Relaxed surfaces of BaC2N2Se2 (C2/c)

Miller indices refer to the conventional cell with roughly a = 11.1 Å, b = 7.0 Å, c = 8.8 Å, beta = 91.7°. A slab's termination, or an adsorbate's site, needn't be the most stable one. Unless it was free, the lattice is the bulk crystal's, which may come from another functional.

A (100) slab (6 Ba, 12 C, 12 N and 12 Se atoms), relaxed in r2SCAN with the first 18 atoms held:
42
Lattice="6.9781 0 0 0 8.7842 0 0 0 31.3053" pbc="T T F"
Se 3.191 1.122 12.365
Se 3.787 5.514 12.365
Se 6.68 2.39 13.42
Se 0.298 6.782 13.42
C 1.087 2.988 14.373
C 5.891 7.38 14.373
N 2.003 3.372 14.99
N 4.975 7.764 14.99
Ba 4.216 1.668 15.653
Ba 2.762 6.06 15.653
N 4.975 4.357 16.315
N 2.003 8.749 16.315
C 1.087 0.349 16.932
C 5.891 4.741 16.932
Se 6.68 0.946 17.885
Se 0.298 5.338 17.885
Se 3.191 2.214 18.941
Se 3.787 6.606 18.941
Se 3.409 2.226 7.993
Se 3.569 6.618 7.993
C 4.709 3.055 8.849
C 2.269 7.447 8.849
N 5.635 3.577 9.369
N 1.343 7.969 9.369
Ba 0.765 1.845 10.16
Ba 6.213 6.237 10.16
N 5.507 0.158 10.802
N 1.471 4.55 10.802
C 4.581 0.538 11.417
C 2.398 4.93 11.417
C 4.581 2.799 19.888
C 2.398 7.191 19.888
N 5.507 3.178 20.503
N 1.471 7.57 20.503
Ba 0.765 1.492 21.145
Ba 6.213 5.884 21.145
N 1.343 4.152 21.936
N 5.635 8.544 21.936
C 4.709 0.282 22.456
C 2.269 4.674 22.456
Se 3.409 1.111 23.313
Se 3.569 5.503 23.313
